Relaxed structures: Pnma SrHfO3(101) on P-43m Cu3NbSe4(100)

1 cell of SrHfO3(101) on 2 of Cu3NbSe4(100), with [10-1] along [011]; the film is strained by −2.4% and −2.6% in the plane and +1.8% along its normal. The learned potential PET-MAD placed the film on the substrate, for up to three pairs of terminations. DFT then relaxed up to 6 Å on each side of the interface, with the rest of the substrate held and the rest of the film rigid, and the same atoms of each slab alone.

The interface (24 Cu, 20 Hf, 8 Nb, 60 O, 32 Se and 20 Sr atoms), relaxed in r2SCAN+rVV10:
164
Lattice="5.6223 5.6223 0 -5.6223 5.6223 0 0 0 56" pbc="T T F"
Cu 2.804 2.813 6.605
Se 1.373 1.376 7.741
Se -1.383 4.239 7.72
Se 1.382 7.003 7.717
Se -1.377 9.865 7.739
Cu -0.012 2.856 9.142
Cu -2.77 5.608 9.14
Cu 2.76 5.633 9.142
Cu 0.01 8.381 9.142
Nb 2.81 8.432 9.051
Nb 2.809 2.81 9.19
Se 4.21 7.029 10.512
Se 1.406 9.831 10.512
Se 1.393 4.223 10.577
Se -1.401 7.014 10.575
Cu -2.811 2.811 11.934
Cu 2.811 2.811 11.934
Se 1.397 1.397 13.331
Se -1.397 4.226 13.331
Se 4.226 4.226 13.331
Se 1.397 7.019 13.331
Nb -2.811 2.811 14.745
Cu 0 2.811 14.745
Nb 2.811 2.811 14.745
Cu -2.811 5.622 14.745
Cu 2.811 5.622 14.745
Cu 0 8.433 14.745
Se -1.397 1.397 16.16
Se -4.226 4.226 16.16
Se 1.397 4.226 16.16
Se -1.397 7.019 16.16
Cu -2.811 2.811 17.556
Cu 2.811 2.811 17.556
Se 1.397 1.397 18.953
Se -1.397 4.226 18.953
Se 4.226 4.226 18.953
Se 1.397 7.019 18.953
Nb -2.811 2.811 20.367
Cu 0 2.811 20.367
Nb 2.811 2.811 20.367
Cu -2.811 5.622 20.367
Cu 2.811 5.622 20.367
Cu 0 8.433 20.367
Se -1.397 1.397 21.782
Se -4.226 4.226 21.782
Se 1.397 4.226 21.782
Se -1.397 7.019 21.782
Cu -2.797 2.828 23.141
Cu -2.811 8.428 23.199
Se -1.386 4.25 24.522
Se 1.406 7.023 24.506
Se -4.21 7.028 24.604
Se -1.396 9.824 24.587
Nb -2.797 2.816 25.915
Cu 0.014 2.872 25.944
Cu 2.769 5.613 25.922
Cu -0.004 8.364 25.945
Cu -2.767 5.628 25.969
Nb -2.805 8.437 26.056
Se 4.233 7.006 27.329
Se 1.382 4.264 27.369
Se -1.372 6.991 27.398
Se 1.386 9.821 27.363
Cu 2.667 8.258 28.585
O -0.122 0.152 30.397
O 2.385 2.594 30.429
Sr -0.069 2.659 30.402
O 0.087 5.479 30.425
Sr -3.169 5.663 30.359
O 2.483 7.954 30.37
Sr 2.668 5.316 30.532
Sr -0.153 8.023 30.484
O -1.278 9.354 32.179
O -1.24 3.651 32.295
O -4.05 4.372 32.25
O -1.91 6.511 32.275
Hf -0.188 5.413 32.442
Hf -0.183 11.059 32.41
Hf -2.973 8.25 32.469
Hf 2.617 8.252 32.479
O 3.692 6.511 32.616
O 0.87 7.187 32.629
O 0.957 1.499 32.724
O 1.55 4.346 32.662
Sr -3.054 5.497 34.433
Sr -0.247 2.697 34.498
O 2.642 8.555 34.53
O -0.201 10.761 34.544
O -0.504 5.403 34.551
Sr 2.718 5.361 34.626
O -2.677 8.267 34.559
Sr -0.14 8.199 34.667
O 1.441 6.623 36.31
O -1.318 1.492 36.386
O 0.947 3.755 36.397
O -4.101 6.543 36.433
Hf -0.184 5.437 36.624
Hf 5.437 5.436 36.624
Hf -2.995 8.248 36.625
Hf 2.627 8.249 36.624
O 3.73 4.331 36.818
O -1.81 4.252 36.941
O -1.319 7.112 36.858
O 0.946 9.378 36.865
Sr -0.239 2.681 38.574
Sr -3.076 5.521 38.631
O 2.301 2.596 38.702
O 0.15 5.456 38.703
O 5.453 5.768 38.701
O 2.62 7.91 38.703
Sr 2.689 5.376 38.828
Sr -0.097 8.158 38.773
O -4.121 4.294 40.54
O -1.362 9.426 40.464
O -1.281 3.724 40.587
O -1.856 6.558 40.551
Hf -0.176 5.428 40.779
Hf -2.987 8.239 40.778
Hf 2.635 8.239 40.778
Hf -0.176 11.052 40.778
O 1.5 4.293 41.012
O 3.766 6.558 41.019
O 0.927 7.134 40.972
O 1.009 1.432 41.095
Sr -3.041 5.484 42.728
Sr -0.256 2.701 42.785
Sr 2.723 5.338 42.927
O -0.501 5.399 42.856
O -2.652 8.259 42.857
O 2.65 8.571 42.855
O -0.183 10.712 42.857
Sr -0.114 8.179 42.982
O 1.458 6.606 44.618
O -1.301 1.474 44.694
O 0.964 3.738 44.705
O -4.084 6.526 44.741
Hf -0.172 5.43 44.921
Hf -2.975 8.227 44.928
Hf 2.634 8.236 44.92
Hf -0.161 11.04 44.927
O 3.732 4.332 45.137
O -1.284 7.119 45.169
O 0.942 9.347 45.173
O -1.804 4.245 45.262
Sr -0.253 2.696 46.928
O -0.141 0.159 47.006
O 2.285 2.579 47.008
O 0.178 5.417 46.992
Sr -3.016 5.459 47.046
O 2.646 7.88 46.989
Sr 2.713 5.351 47.198
Sr -0.137 8.2 47.193
O 1.367 9.776 48.741
O -1.442 3.879 48.809
O -1.719 6.689 48.752
O -1.44 9.501 48.823
Hf 2.578 2.593 48.986
Hf -0.126 5.424 48.961
Hf 5.47 5.485 48.984
Hf 2.638 8.187 48.958
O 1.436 4.221 49.228
O 3.837 6.622 49.221
O 0.992 7.069 49.241
O 1.108 1.331 49.448

The strained slab of Pnma SrHfO3(101) alone (20 Hf, 60 O and 20 Sr atoms), relaxed in r2SCAN+rVV10:
100
Lattice="5.6223 5.6223 0 -5.6223 5.6223 0 0 0 33.6" pbc="T T F"
O 2.401 2.551 7.263
Sr -3.09 5.545 7.325
O 0.041 5.538 7.278
O 5.523 5.674 7.264
O 2.54 8.034 7.279
Sr -0.11 2.562 7.363
Sr -0.013 8.09 7.393
Sr 2.664 5.412 7.452
O -1.254 9.329 9.079
O -1.214 3.668 9.208
O -4.036 4.373 9.205
O -1.919 6.49 9.207
Hf -0.172 5.425 9.323
Hf -2.96 8.243 9.315
Hf 2.65 8.248 9.324
Hf -0.167 11.036 9.315
O 0.935 1.517 9.545
O 1.574 4.357 9.486
O 3.719 6.503 9.49
O 0.894 7.181 9.518
Sr -3.018 5.472 11.341
Sr -0.231 2.685 11.388
O -0.462 5.403 11.431
O -2.696 8.269 11.427
O 2.668 8.541 11.431
O -0.191 10.767 11.427
Sr 2.716 5.359 11.505
Sr -0.123 8.196 11.546
O 1.456 6.618 13.193
O -1.303 1.486 13.269
O 0.962 3.75 13.28
O -4.085 6.538 13.316
Hf -0.169 5.432 13.508
Hf -2.98 8.243 13.508
Hf 2.642 8.244 13.507
Hf -0.169 11.054 13.507
O 3.745 4.326 13.701
O -1.304 7.107 13.742
O 0.962 9.373 13.748
O -1.795 4.247 13.825
Sr -0.223 2.676 15.457
Sr -3.061 5.516 15.514
O 2.317 2.591 15.585
O 0.166 5.451 15.586
O 5.468 5.763 15.585
O 2.636 7.905 15.586
Sr 2.704 5.371 15.712
Sr -0.081 8.153 15.657
O -1.346 9.421 17.347
O -4.105 4.289 17.423
O -1.84 6.553 17.434
O -1.266 3.719 17.47
Hf -0.16 5.423 17.662
Hf -2.971 8.234 17.662
Hf 2.65 8.234 17.661
Hf -0.16 11.047 17.661
O 1.516 4.288 17.895
O 3.781 6.553 17.902
O 0.943 7.128 17.855
O 1.025 1.427 17.979
Sr -3.026 5.479 19.611
Sr -0.241 2.696 19.668
O -0.486 5.394 19.739
O -2.637 8.254 19.74
O 2.665 8.566 19.739
O -0.167 10.707 19.74
Sr 2.739 5.333 19.81
Sr -0.098 8.174 19.866
O 1.473 6.601 21.501
O -1.286 1.469 21.577
O 0.98 3.733 21.588
O -4.068 6.521 21.624
Hf -0.156 5.425 21.805
Hf -2.96 8.222 21.812
Hf 2.649 8.231 21.803
Hf -0.146 11.035 21.81
O 3.748 4.327 22.021
O -1.789 4.24 22.145
O -1.269 7.114 22.052
O 0.958 9.342 22.056
Sr -0.238 2.691 23.811
O -0.126 0.153 23.89
O 2.301 2.574 23.892
O 0.194 5.411 23.875
Sr -3 5.454 23.929
O 2.661 7.875 23.873
Sr 2.729 5.346 24.081
Sr -0.121 8.195 24.076
O -1.704 6.684 25.635
O 1.383 9.771 25.624
O -1.426 3.874 25.692
O -1.424 9.495 25.707
Hf -0.11 5.419 25.844
Hf 2.654 8.182 25.841
Hf -3.029 8.21 25.87
Hf -0.137 11.103 25.867
O 1.452 4.216 26.111
O 3.853 6.617 26.104
O 1.008 7.063 26.124
O 1.123 1.326 26.331

The interface (24 Cu, 20 Hf, 8 Nb, 60 O, 32 Se and 20 Sr atoms), relaxed in r2SCAN+rVV10:
164
Lattice="5.6223 5.6223 0 -5.6223 5.6223 0 0 0 56" pbc="T T F"
Cu 2.804 2.813 6.882
Se 1.373 1.376 8.018
Se -1.383 4.239 7.997
Se 1.382 7.003 7.994
Se -1.377 9.865 8.016
Nb 2.81 8.432 9.328
Cu -0.012 2.856 9.419
Cu -2.77 5.608 9.417
Cu 2.76 5.633 9.419
Cu 0.01 8.381 9.418
Nb 2.809 2.81 9.467
Se 4.21 7.029 10.788
Se 1.406 9.831 10.788
Se 1.393 4.223 10.854
Se -1.401 7.014 10.852
Cu -2.811 2.811 12.211
Cu 2.811 2.811 12.211
Se 1.397 1.397 13.607
Se -1.397 4.226 13.607
Se 4.226 4.226 13.607
Se 1.397 7.019 13.607
Nb -2.811 2.811 15.022
Cu 0 2.811 15.022
Nb 2.811 2.811 15.022
Cu -2.811 5.622 15.022
Cu 2.811 5.622 15.022
Cu 0 8.433 15.022
Se -1.397 1.397 16.436
Se -4.226 4.226 16.436
Se 1.397 4.226 16.436
Se -1.397 7.019 16.436
Cu -2.811 2.811 17.833
Cu 2.811 2.811 17.833
Se 1.397 1.397 19.23
Se -1.397 4.226 19.23
Se 4.226 4.226 19.23
Se 1.397 7.019 19.23
Nb -2.811 2.811 20.644
Cu 0 2.811 20.644
Nb 2.811 2.811 20.644
Cu -2.811 5.622 20.644
Cu 2.811 5.622 20.644
Cu 0 8.433 20.644
Se -1.397 1.397 22.058
Se -4.226 4.226 22.058
Se 1.397 4.226 22.058
Se -1.397 7.019 22.058
Cu 2.812 2.822 23.451
Cu 2.804 8.424 23.46
Se 1.39 1.412 24.794
Se -1.404 4.2 24.802
Se 4.177 4.241 24.84
Se 1.373 7.058 24.837
Cu -2.803 5.625 26.137
Cu -0.015 2.811 26.171
Cu 2.726 5.619 26.235
Cu -0.022 8.474 26.229
Nb 2.795 2.797 26.271
Nb 2.773 8.455 26.295
Se -4.273 4.364 27.54
Se -1.36 6.958 27.539
Se 1.32 4.214 27.596
Se 4.247 6.943 27.576
Cu 2.242 7.11 28.877
O 0.769 7.903 29.96
O 2.921 5.74 30.214
Hf -0.952 1.182 30.534
Hf 1.833 4.046 30.499
Hf -3.836 4.053 30.473
O 0.18 5.21 30.469
Hf -0.958 6.868 30.46
O 0.109 10.75 30.485
O -2.574 5.613 30.646
O 0.605 2.43 30.695
O -2.172 8.47 30.733
O -2.264 2.76 30.76
Sr -0.95 4.081 32.356
Sr 1.875 6.888 32.383
O 1.877 4.339 32.508
O 4.594 6.582 32.525
Sr -3.807 6.805 32.49
O -0.662 6.95 32.479
O 1.54 9.588 32.488
Sr -1.033 9.633 32.61
O -2.096 5.171 34.316
O -2.65 8.005 34.308
O 0.118 2.953 34.354
O 2.911 7.942 34.428
Hf -0.976 1.25 34.595
Hf -3.784 4.047 34.578
Hf 1.828 4.042 34.584
Hf -0.985 6.868 34.575
O -4.874 5.774 34.719
O 3.524 5.171 34.813
O 0.132 8.566 34.805
O 0.668 5.706 34.861
Sr -0.922 4.111 36.521
O -0.991 1.576 36.649
O -3.462 4.026 36.65
Sr 1.915 6.95 36.578
O 1.841 3.717 36.651
O -1.311 6.886 36.651
Sr -1.065 9.588 36.721
Sr -3.85 6.806 36.776
O 0.201 10.855 38.411
O 0.12 5.153 38.535
O 2.96 5.724 38.487
O 0.694 7.987 38.499
Hf -0.985 1.237 38.726
Hf -3.797 4.047 38.726
Hf 1.826 4.046 38.725
Hf -0.986 6.858 38.726
O -2.089 8.563 38.919
O 0.695 2.366 38.967
O -2.171 2.862 39.043
O -2.662 5.722 38.96
Sr -0.905 4.13 40.732
Sr 1.88 6.913 40.675
O 1.811 4.378 40.803
O 4.644 6.519 40.805
O -0.66 6.829 40.804
O 1.491 9.688 40.805
Sr -3.884 6.768 40.875
Sr -1.048 9.608 40.93
O 0.14 2.904 42.641
O -2.619 8.035 42.565
O -2.125 5.168 42.653
O 2.923 7.956 42.688
Hf -0.994 1.226 42.88
Hf -3.805 4.038 42.88
Hf 1.817 4.039 42.88
Hf -0.994 6.849 42.88
O 3.498 5.168 43.121
O -4.908 5.743 43.073
O 0.141 8.525 43.114
O 0.632 5.664 43.197
Sr -0.95 4.084 44.842
O 1.844 3.737 44.948
O -1.29 6.875 44.95
Sr 1.891 6.923 44.887
O -1.024 1.519 44.954
O -3.515 4.004 44.956
Sr -3.84 6.813 45.046
Sr -1.063 9.589 45.005
O 0.111 10.765 46.819
O 0.062 5.092 46.865
O 2.89 5.774 46.892
O 0.745 7.919 46.892
Hf -0.998 1.243 47.072
Hf -3.79 4.034 47.074
Hf 1.821 4.031 47.069
Hf -0.999 6.851 47.07
O 0.76 2.282 47.178
O -2.748 5.788 47.182
O -2.042 8.61 47.187
O -2.084 2.947 47.33
Sr 1.827 6.861 48.943
Sr -0.837 4.191 49.011
Sr -0.936 9.72 49.034
O -0.919 0.968 49.119
O -4.068 4.109 49.119
O 1.703 4.253 49.107
Sr -3.928 6.725 49.062
O -0.774 6.731 49.108

The strained slab of Pnma SrHfO3(101) alone (20 Hf, 60 O and 20 Sr atoms), relaxed in r2SCAN+rVV10:
100
Lattice="5.6223 5.6223 0 -5.6223 5.6223 0 0 0 33.6" pbc="T T F"
O -5.279 5.404 7.209
O 0.188 5.249 7.448
O 3.053 5.625 7.508
O 0.563 8.114 7.511
Hf -0.971 1.183 7.739
Hf -3.876 4.09 7.739
Hf 1.803 4.102 7.781
Hf -0.959 6.864 7.78
O -2.293 2.768 7.883
O 0.513 2.541 8.022
O -2.521 5.574 8.02
O -2.308 8.376 7.964
Sr -0.972 4.089 9.53
Sr 1.889 6.95 9.51
O 1.795 4.438 9.741
O 4.66 6.492 9.714
Sr -3.855 6.829 9.695
O -0.625 6.854 9.741
O 1.434 9.722 9.713
Sr -1.098 9.584 9.816
O 0.111 2.941 11.549
O -2.631 8.053 11.464
O -2.119 5.172 11.556
O 2.907 7.967 11.571
Hf -0.994 1.248 11.8
Hf -3.813 4.065 11.8
Hf 1.795 4.058 11.811
Hf -1.003 6.857 11.811
O 3.495 5.182 12.032
O -4.899 5.783 11.989
O 0.12 8.558 12.025
O 0.624 5.686 12.159
Sr -0.947 4.114 13.74
Sr 1.89 6.954 13.796
O -1.016 1.58 13.867
O 1.816 3.721 13.869
O -3.487 4.03 13.868
O -1.336 6.89 13.869
Sr -1.089 9.591 13.939
Sr -3.875 6.809 13.994
O 0.176 10.859 15.63
O 2.935 5.727 15.706
O 0.67 7.991 15.717
O 0.095 5.157 15.753
Hf -1.01 1.241 15.944
Hf -3.821 4.05 15.944
Hf 1.802 4.05 15.944
Hf -1.01 6.862 15.945
O -2.113 8.567 16.138
O 0.671 2.369 16.185
O -2.686 5.726 16.178
O -2.195 2.865 16.261
Sr 1.855 6.917 17.893
Sr -0.93 4.134 17.951
O 1.786 4.382 18.021
O 4.619 6.523 18.023
O -0.684 6.832 18.022
O 1.467 9.692 18.023
Sr -3.909 6.772 18.093
Sr -1.072 9.612 18.148
O -2.644 8.039 19.783
O 0.115 2.908 19.86
O -2.15 5.171 19.871
O 2.898 7.96 19.907
Hf -1.018 1.23 20.098
Hf -3.83 4.042 20.099
Hf 1.793 4.043 20.098
Hf -1.019 6.853 20.098
O 3.473 5.172 20.339
O -4.933 5.747 20.292
O 0.116 8.529 20.332
O 0.607 5.668 20.415
Sr -0.974 4.088 22.06
Sr 1.866 6.927 22.105
O -1.049 1.523 22.173
O 1.82 3.741 22.167
O -3.539 4.008 22.174
O -1.315 6.878 22.168
Sr -1.087 9.593 22.223
Sr -3.865 6.817 22.264
O 0.086 10.768 24.038
O 0.038 5.096 24.084
O 2.866 5.778 24.11
O 0.721 7.923 24.11
Hf -1.023 1.247 24.29
Hf -3.815 4.037 24.292
Hf 1.796 4.035 24.287
Hf -1.024 6.855 24.288
O 0.735 2.286 24.396
O -2.772 5.792 24.4
O -2.066 8.614 24.405
O -2.109 2.951 24.548
Sr -0.861 4.194 26.229
Sr 1.803 6.864 26.162
O -0.943 0.972 26.338
O -4.093 4.112 26.338
O 1.678 4.257 26.326
Sr -3.952 6.729 26.281
O -0.799 6.735 26.326
Sr -0.961 9.724 26.253
